Relaxed structures from a DFT study of Pt on Si's site at the Frank partial of interstitial type in Si (Fd-3m)

They can include metastable forms and reference structures, such as a clean host or a free molecule. Learned potentials proposed many of the starting structures, and made any amorphous part.

The defect in the dipole's cell (PtSi623, charge -2), relaxed in r2SCAN:
624
Lattice="20.0514 -20.3168 -0.0005 20.2121 20.3168 -0.0013 0 0 15.3992" pbc="T T T"
Si 25.351 -12.395 0.021
Si 18.635 -9.752 0.022
Si 14.101 -9.145 0.012
Si 20.886 -9.011 0.04
Si 14.132 -6.753 0.048
Si 30.041 3.958 0.015
Si 30.041 6.447 0.018
Si 25.576 6.757 0.046
Si 18.809 9.023 0.037
Si 25.603 9.151 0.007
Si 21.061 9.765 0.018
Si 14.337 12.407 0.016
Si 25.368 -10.052 0.056
Si 27.654 -9.522 0.098
Si 27.652 -7.141 0.11
Si 20.914 -6.661 0.078
Si 29.916 -6.555 0.117
Si 23.192 -5.979 0.094
Si 16.364 -5.885 0.069
Si 29.936 -4.158 0.147
Si 23.237 -3.605 0.131
Si 16.384 -3.506 0.118
Si 25.519 -2.902 0.149
Si 11.807 -2.8 0.122
Si 18.66 -2.733 0.125
Si 21.043 2.744 0.124
Si 27.9 2.761 0.119
Si 23.322 3.514 0.114
Si 16.457 3.61 0.137
Si 23.341 5.894 0.067
Si 16.502 5.985 0.097
Si 9.776 6.562 0.13
Si 18.782 6.671 0.076
Si 12.041 7.146 0.116
Si 12.039 9.528 0.097
Si 14.325 10.062 0.055
Si 25.497 -0.488 0.249
Si 18.714 -0.363 0.189
Si 20.988 0.373 0.184
Si 14.17 2.902 0.166
Si 9.757 4.166 0.176
Si 14.18 0.484 0.28
Si 11.922 -0.288 0.426
Si 27.756 0.274 0.352
Pt 31.156 1.521 1.247
Si 8.302 -1.343 1.475
Si 6.014 -1.142 1.601
Si 35.774 -1.894 1.744
Si 33.65 -1.043 1.653
Si 5.948 1.12 1.658
Si 33.428 1.245 1.661
Si 3.837 1.951 1.741
Si 37.787 1.988 1.734
Si 22.086 18.344 1.733
Si 19.725 -19.145 1.751
Si 17.548 -15.985 1.845
Si 6.407 -4.783 1.841
Si 8.521 -3.639 1.844
Si 22.14 16 1.835
Si 19.938 19.159 1.75
Si 24.112 -16.065 1.872
Si 19.746 -15.199 1.86
Si 26.438 -13.254 1.945
Si 13.089 -13.127 1.897
Si 19.743 -12.866 1.903
Si 15.27 -12.186 1.904
Si 21.981 -12.142 1.922
Si 15.267 -9.835 1.936
Si 10.8 -9.567 1.899
Si 10.872 -7.194 1.891
Si 33.319 -4.724 1.893
Si 35.606 -4.209 1.866
Si 6.358 4.736 1.899
Si 33.368 4.884 1.879
Si 28.841 7.175 1.897
Si 22.212 9.022 1.945
Si 28.909 9.555 1.891
Si 24.445 9.869 1.926
Si 17.712 12.159 1.916
Si 24.456 12.23 1.888
Si 19.951 12.882 1.896
Si 26.642 13.204 1.869
Si 13.25 13.266 1.942
Si 19.941 15.216 1.852
Si 28.738 -10.441 2.026
Si 22.006 -9.805 1.962
Si 24.284 -9.178 1.983
Si 17.496 -8.998 1.952
Si 30.998 -7.49 2.028
Si 24.312 -6.812 2.015
Si 17.516 -6.639 1.991
Si 26.597 -6.188 2.036
Si 12.977 -6.009 1.975
Si 19.777 -5.876 2.006
Si 12.977 -3.58 2.037
Si 19.812 -3.514 2.046
Si 24.478 2.725 2.045
Si 19.89 3.529 2.045
Si 26.738 3.575 2.029
Si 31.335 3.707 2.02
Si 19.926 5.892 2.004
Si 26.732 6.005 1.971
Si 13.11 6.212 2.044
Si 22.19 6.659 1.986
Si 15.392 6.831 2.018
Si 8.691 7.497 2.039
Si 15.415 9.195 1.981
Si 17.692 9.822 1.959
Si 10.954 10.447 2.024
Si 26.645 -3.774 2.063
Si 28.931 -3.112 2.102
Si 22.098 -2.792 2.06
Si 15.231 -2.722 2.05
Si 22.128 -0.417 2.117
Si 17.575 0.428 2.121
Si 17.602 2.803 2.064
Si 10.793 3.158 2.136
Si 13.072 3.805 2.082
Si 15.31 -0.329 2.178
Si 24.394 0.333 2.16
Si 28.866 -0.641 2.329
Si 10.879 0.721 2.427
Si 30.924 0.238 3.189
Si 8.827 -0.07 3.336
Si 5.038 -1.938 3.548
Si 34.613 1.968 3.533
Si 32.484 -1.545 3.588
Si 2.882 -1.166 3.648
Si 36.771 1.184 3.64
Si 7.149 1.591 3.578
Si 20.746 -18.344 3.68
Si 36.829 -1.13 3.655
Si 2.833 1.149 3.665
Si 18.916 18.359 3.674
Si 20.823 -16 3.78
Si 23.042 -15.264 3.8
Si 16.479 -15.207 3.788
Si 16.423 -12.884 3.824
Si 23.071 -12.95 3.844
Si 18.638 -12.087 3.836
Si 11.948 -10.202 3.833
Si 9.721 -6.541 3.806
Si 5.2 -4.229 3.757
Si 9.748 -4.154 3.792
Si 32.234 -3.845 3.808
Si 7.442 3.877 3.821
Si 29.965 4.215 3.842
Si 34.529 4.257 3.792
Si 29.983 6.592 3.835
Si 32.106 7.758 3.82
Si 27.759 10.223 3.817
Si 21.067 12.107 3.824
Si 27.816 12.589 3.796
Si 23.286 12.907 3.809
Si 16.617 12.971 3.834
Si 23.241 15.231 3.766
Si 16.639 15.289 3.786
Si 18.861 16.015 3.771
Si 25.352 -12.393 3.87
Si 25.369 -10.049 3.906
Si 18.642 -9.746 3.874
Si 27.655 -9.519 3.947
Si 14.103 -9.135 3.863
Si 20.892 -9.005 3.891
Si 14.131 -6.746 3.899
Si 20.92 -6.654 3.927
Si 23.201 -5.97 3.944
Si 16.364 -5.882 3.92
Si 23.34 5.896 3.914
Si 16.502 5.985 3.946
Si 18.782 6.671 3.925
Si 25.575 6.76 3.89
Si 18.809 9.023 3.886
Si 25.603 9.153 3.853
Si 12.04 9.528 3.946
Si 21.062 9.765 3.867
Si 14.325 10.06 3.904
Si 14.339 12.404 3.864
Si 27.653 -7.136 3.958
Si 29.915 -6.55 3.964
Si 29.928 -4.151 4
Si 23.248 -3.596 3.979
Si 16.384 -3.505 3.969
Si 25.537 -2.891 4
Si 11.806 -2.8 3.972
Si 18.66 -2.732 3.975
Si 18.714 -0.362 4.038
Si 20.988 0.374 4.033
Si 21.043 2.745 3.972
Si 27.917 2.819 3.966
Si 14.17 2.902 4.016
Si 23.321 3.517 3.96
Si 16.457 3.61 3.986
Si 9.756 4.165 4.026
Si 9.776 6.562 3.98
Si 12.041 7.146 3.966
Si 25.548 -0.475 4.102
Si 14.179 0.484 4.13
Si 27.818 0.305 4.228
Si 11.92 -0.288 4.277
Si 8.302 -1.343 5.325
Si 31.418 1.402 5.269
Si 6.014 -1.144 5.451
Si 33.73 -1.087 5.5
Si 5.946 1.118 5.508
Si 33.695 1.177 5.465
Si 19.727 -19.145 5.599
Si 35.835 -1.934 5.582
Si 3.836 1.951 5.591
Si 37.79 1.989 5.579
Si 22.083 18.343 5.581
Si 19.934 19.158 5.597
Si 24.112 -16.065 5.722
Si 17.562 -15.985 5.704
Si 19.756 -15.2 5.715
Si 13.065 -13.177 5.738
Si 10.869 -7.184 5.746
Si 6.408 -4.784 5.691
Si 33.328 -4.716 5.732
Si 35.625 -4.235 5.714
Si 8.522 -3.639 5.694
Si 31.196 3.677 5.729
Si 6.358 4.737 5.749
Si 33.304 4.815 5.711
Si 24.457 12.229 5.737
Si 19.952 12.881 5.745
Si 26.644 13.203 5.719
Si 19.943 15.214 5.701
Si 22.142 16 5.685
Si 26.438 -13.254 5.794
Si 19.747 -12.867 5.756
Si 15.25 -12.208 5.751
Si 21.983 -12.143 5.773
Si 15.258 -9.85 5.785
Si 22.005 -9.807 5.812
Si 10.797 -9.554 5.756
Si 24.281 -9.183 5.833
Si 17.49 -9.006 5.802
Si 17.513 -6.644 5.84
Si 12.976 -6.006 5.827
Si 26.725 6.025 5.824
Si 22.191 6.659 5.835
Si 28.821 7.221 5.765
Si 22.213 9.023 5.795
Si 15.416 9.194 5.831
Si 28.895 9.587 5.754
Si 17.693 9.824 5.807
Si 24.447 9.869 5.776
Si 17.713 12.161 5.762
Si 13.252 13.271 5.784
Si 28.739 -10.439 5.875
Si 31 -7.486 5.876
Si 24.305 -6.82 5.866
Si 26.586 -6.203 5.888
Si 19.777 -5.878 5.855
Si 26.624 -3.797 5.919
Si 12.976 -3.577 5.888
Si 19.813 -3.514 5.894
Si 22.101 -2.79 5.907
Si 15.23 -2.721 5.901
Si 24.476 2.734 5.89
Si 17.602 2.804 5.913
Si 19.89 3.529 5.893
Si 26.731 3.594 5.877
Si 13.072 3.805 5.931
Si 19.926 5.893 5.853
Si 13.111 6.211 5.894
Si 15.393 6.831 5.868
Si 8.692 7.498 5.889
Si 10.955 10.45 5.873
Si 28.901 -3.15 5.964
Si 22.136 -0.415 5.959
Si 15.31 -0.329 6.027
Si 24.406 0.34 6
Si 17.574 0.429 5.97
Si 10.792 3.157 5.986
Si 28.821 -0.713 6.235
Si 10.875 0.72 6.278
Si 30.873 0.09 7.109
Si 8.822 -0.071 7.189
Si 5.039 -1.942 7.399
Si 32.536 -1.575 7.419
Si 7.143 1.591 7.431
Si 34.658 1.961 7.418
Si 20.745 -18.345 7.533
Si 2.883 -1.168 7.497
Si 36.838 -1.135 7.51
Si 2.833 1.148 7.515
Si 36.805 1.18 7.505
Si 18.923 18.356 7.529
Si 20.828 -16.002 7.634
Si 16.458 -15.213 7.63
Si 5.204 -4.234 7.61
Si 9.746 -4.15 7.645
Si 34.501 4.25 7.625
Si 23.243 15.23 7.616
Si 16.646 15.278 7.642
Si 18.865 16.012 7.622
Si 23.045 -15.266 7.652
Si 23.072 -12.951 7.695
Si 16.415 -12.89 7.671
Si 25.353 -12.395 7.72
Si 18.631 -12.092 7.684
Si 11.945 -10.216 7.68
Si 18.637 -9.75 7.723
Si 14.099 -9.142 7.712
Si 20.888 -9.009 7.74
Si 14.129 -6.751 7.749
Si 9.719 -6.535 7.662
Si 32.247 -3.863 7.656
Si 7.441 3.876 7.671
Si 29.947 4.174 7.659
Si 29.978 6.558 7.671
Si 25.57 6.766 7.746
Si 32.099 7.74 7.662
Si 18.811 9.023 7.735
Si 25.6 9.158 7.707
Si 21.064 9.764 7.717
Si 27.751 10.239 7.681
Si 21.069 12.107 7.675
Si 14.339 12.406 7.71
Si 27.812 12.601 7.655
Si 23.288 12.906 7.66
Si 16.621 12.963 7.686
Si 25.369 -10.051 7.756
Si 27.655 -9.521 7.797
Si 27.653 -7.14 7.809
Si 20.916 -6.658 7.777
Si 29.918 -6.556 7.817
Si 23.195 -5.974 7.794
Si 16.363 -5.885 7.769
Si 23.24 -3.599 7.83
Si 16.383 -3.506 7.817
Si 11.805 -2.799 7.824
Si 18.659 -2.733 7.823
Si 21.042 2.746 7.821
Si 27.893 2.81 7.813
Si 23.32 3.518 7.81
Si 16.457 3.61 7.836
Si 23.338 5.898 7.765
Si 16.503 5.985 7.796
Si 9.775 6.561 7.829
Si 18.784 6.671 7.775
Si 12.041 7.146 7.814
Si 12.04 9.528 7.794
Si 14.325 10.061 7.751
Si 29.935 -4.16 7.854
Si 25.526 -2.894 7.853
Si 18.715 -0.362 7.884
Si 20.99 0.374 7.877
Si 14.17 2.902 7.866
Si 9.755 4.164 7.876
Si 25.519 -0.475 7.959
Si 14.178 0.484 7.979
Si 11.919 -0.288 8.127
Si 27.777 0.295 8.086
Si 31.384 1.356 9.114
Si 8.297 -1.344 9.178
Si 6.009 -1.143 9.303
Si 33.666 1.156 9.306
Si 35.839 -1.939 9.435
Si 33.729 -1.107 9.357
Si 5.937 1.119 9.362
Si 3.824 1.949 9.448
Si 37.802 1.987 9.446
Si 22.088 18.343 9.432
Si 19.941 19.158 9.45
Si 19.735 -19.146 9.459
Si 17.55 -15.987 9.548
Si 8.52 -3.64 9.549
Si 31.177 3.642 9.55
Si 22.143 15.999 9.535
Si 24.112 -16.068 9.574
Si 19.746 -15.201 9.562
Si 26.437 -13.256 9.644
Si 13.056 -13.194 9.581
Si 19.742 -12.869 9.604
Si 15.241 -12.217 9.598
Si 21.979 -12.146 9.622
Si 15.253 -9.858 9.634
Si 10.798 -9.561 9.603
Si 10.87 -7.19 9.595
Si 6.407 -4.787 9.55
Si 33.33 -4.727 9.585
Si 35.626 -4.241 9.564
Si 6.358 4.735 9.6
Si 33.286 4.795 9.553
Si 28.826 7.201 9.606
Si 22.214 9.023 9.648
Si 28.9 9.572 9.602
Si 24.448 9.869 9.632
Si 17.715 12.157 9.614
Si 24.457 12.23 9.592
Si 19.953 12.88 9.596
Si 26.645 13.199 9.583
Si 13.254 13.262 9.635
Si 19.946 15.213 9.551
Si 28.739 -10.442 9.725
Si 22.001 -9.811 9.662
Si 24.278 -9.187 9.683
Si 17.485 -9.011 9.651
Si 31.001 -7.495 9.726
Si 24.301 -6.825 9.715
Si 17.509 -6.648 9.69
Si 26.582 -6.21 9.737
Si 12.976 -6.009 9.677
Si 19.772 -5.882 9.705
Si 12.977 -3.579 9.738
Si 19.807 -3.518 9.744
Si 15.231 -2.721 9.75
Si 24.467 2.73 9.743
Si 19.891 3.53 9.744
Si 26.721 3.586 9.731
Si 19.927 5.894 9.705
Si 26.723 6.017 9.673
Si 13.111 6.212 9.743
Si 22.193 6.66 9.689
Si 15.393 6.83 9.716
Si 8.691 7.495 9.739
Si 15.417 9.193 9.678
Si 17.694 9.82 9.657
Si 10.955 10.444 9.722
Si 26.617 -3.805 9.767
Si 28.894 -3.16 9.811
Si 22.093 -2.794 9.757
Si 22.119 -0.419 9.81
Si 17.575 0.429 9.817
Si 17.603 2.804 9.763
Si 10.793 3.158 9.836
Si 13.072 3.806 9.781
Si 15.31 -0.329 9.875
Si 24.382 0.336 9.856
Si 28.804 -0.725 10.079
Si 10.878 0.721 10.127
Si 8.826 -0.069 11.036
Si 30.855 0.071 10.963
Si 5.033 -1.936 11.252
Si 32.527 -1.585 11.274
Si 7.148 1.592 11.277
Si 34.622 1.945 11.268
Si 20.727 -18.347 11.402
Si 2.876 -1.166 11.353
Si 36.841 -1.137 11.36
Si 2.819 1.149 11.377
Si 36.779 1.178 11.355
Si 18.926 18.357 11.379
Si 20.82 -16.003 11.482
Si 23.039 -15.268 11.5
Si 16.447 -15.22 11.476
Si 23.069 -12.953 11.544
Si 16.408 -12.896 11.518
Si 18.625 -12.096 11.532
Si 11.944 -10.224 11.528
Si 9.722 -6.544 11.512
Si 5.197 -4.227 11.461
Si 9.749 -4.156 11.495
Si 32.243 -3.873 11.506
Si 7.442 3.878 11.521
Si 29.95 4.147 11.5
Si 34.489 4.238 11.468
Si 29.985 6.533 11.514
Si 32.096 7.731 11.508
Si 27.769 10.203 11.545
Si 21.066 12.108 11.527
Si 27.822 12.576 11.514
Si 23.284 12.908 11.512
Si 16.622 12.961 11.536
Si 23.239 15.232 11.469
Si 16.649 15.276 11.491
Si 18.866 16.012 11.471
Si 25.35 -12.398 11.57
Si 25.366 -10.055 11.605
Si 18.633 -9.755 11.572
Si 27.652 -9.526 11.646
Si 14.096 -9.146 11.562
Si 20.884 -9.013 11.589
Si 14.129 -6.754 11.598
Si 20.912 -6.662 11.626
Si 23.19 -5.98 11.643
Si 16.361 -5.887 11.619
Si 23.342 5.895 11.619
Si 16.502 5.986 11.646
Si 18.783 6.672 11.627
Si 25.58 6.758 11.602
Si 18.809 9.024 11.588
Si 25.606 9.149 11.561
Si 12.04 9.527 11.645
Si 21.062 9.765 11.569
Si 14.327 10.056 11.601
Si 14.342 12.399 11.559
Si 27.649 -7.146 11.659
Si 29.916 -6.564 11.664
Si 29.929 -4.172 11.7
Si 23.233 -3.606 11.679
Si 16.382 -3.508 11.668
Si 25.517 -2.905 11.701
Si 11.807 -2.801 11.673
Si 18.658 -2.734 11.674
Si 18.709 -0.363 11.735
Si 20.981 0.374 11.729
Si 21.041 2.745 11.674
Si 27.888 2.794 11.662
Si 14.171 2.903 11.716
Si 23.319 3.516 11.665
Si 16.458 3.611 11.686
Si 9.756 4.165 11.726
Si 9.776 6.561 11.679
Si 12.041 7.145 11.665
Si 25.501 -0.486 11.804
Si 14.181 0.484 11.829
Si 27.753 0.275 11.927
Si 11.922 -0.289 11.976
Si 8.302 -1.343 13.024
Si 31.337 1.29 12.978
Si 6.014 -1.141 13.151
Si 33.731 -1.113 13.208
Si 5.949 1.12 13.208
Si 33.628 1.148 13.165
Si 19.692 -19.145 13.324
Si 35.841 -1.939 13.284
Si 3.838 1.951 13.293
Si 37.742 1.983 13.317
Si 22.076 18.346 13.288
Si 19.925 19.159 13.309
Si 24.112 -16.065 13.422
Si 17.541 -15.989 13.395
Si 19.741 -15.205 13.41
Si 13.054 -13.202 13.427
Si 15.238 -12.221 13.446
Si 10.872 -7.199 13.446
Si 6.407 -4.782 13.393
Si 33.334 -4.739 13.427
Si 35.627 -4.241 13.411
Si 8.521 -3.639 13.395
Si 31.185 3.588 13.382
Si 6.358 4.737 13.449
Si 33.278 4.786 13.399
Si 24.456 12.229 13.44
Si 19.95 12.883 13.448
Si 26.642 13.204 13.423
Si 19.939 15.216 13.405
Si 22.137 16.002 13.387
Si 26.438 -13.254 13.494
Si 19.737 -12.873 13.453
Si 21.974 -12.15 13.472
Si 15.253 -9.86 13.482
Si 21.996 -9.816 13.511
Si 10.8 -9.574 13.455
Si 24.272 -9.194 13.532
Si 17.485 -9.012 13.5
Si 17.509 -6.649 13.539
Si 12.976 -6.011 13.527
Si 26.736 6.001 13.531
Si 22.191 6.658 13.538
Si 28.868 7.13 13.488
Si 22.213 9.022 13.497
Si 15.415 9.196 13.531
Si 28.919 9.523 13.475
Si 17.692 9.825 13.51
Si 24.446 9.868 13.479
Si 17.711 12.162 13.47
Si 13.255 13.255 13.482
Si 28.739 -10.441 13.576
Si 31.001 -7.492 13.578
Si 24.293 -6.834 13.565
Si 26.571 -6.223 13.587
Si 19.772 -5.882 13.555
Si 26.602 -3.826 13.615
Si 12.977 -3.581 13.588
Si 19.808 -3.519 13.594
Si 28.871 -3.186 13.649
Si 22.094 -2.795 13.608
Si 15.231 -2.722 13.6
Si 24.472 2.724 13.595
Si 17.602 2.804 13.614
Si 19.89 3.529 13.595
Si 26.733 3.572 13.587
Si 13.073 3.806 13.631
Si 19.926 5.893 13.555
Si 13.111 6.212 13.594
Si 15.392 6.832 13.568
Si 8.691 7.497 13.589
Si 10.955 10.446 13.573
Si 22.115 -0.419 13.659
Si 15.311 -0.329 13.727
Si 24.375 0.332 13.704
Si 17.575 0.428 13.67
Si 10.793 3.158 13.686
Si 28.782 -0.769 13.889
Si 10.88 0.721 13.977
Si 30.794 -0.031 14.82
Si 8.828 -0.07 14.886
Si 5.038 -1.938 15.098
Si 32.512 -1.613 15.101
Si 7.151 1.593 15.127
Si 20.745 -18.344 15.234
Si 2.883 -1.165 15.198
Si 36.812 -1.135 15.223
Si 2.833 1.149 15.215
Si 36.704 1.179 15.237
Si 34.522 1.958 15.154
Si 18.905 18.362 15.238
Si 20.822 -16.001 15.33
Si 23.04 -15.265 15.35
Si 16.45 -15.217 15.325
Si 5.2 -4.228 15.307
Si 9.749 -4.154 15.342
Si 32.255 -3.892 15.346
Si 34.488 4.256 15.317
Si 27.816 12.589 15.349
Si 23.24 15.232 15.316
Si 18.857 16.017 15.325
Si 23.07 -12.951 15.393
Si 16.41 -12.892 15.367
Si 18.627 -12.094 15.382
Si 11.951 -10.227 15.378
Si 9.72 -6.541 15.357
Si 7.443 3.878 15.37
Si 32.11 7.721 15.366
Si 27.757 10.222 15.374
Si 21.066 12.108 15.375
Si 23.284 12.908 15.359
Si 16.616 12.972 15.392
Si 16.636 15.289 15.351
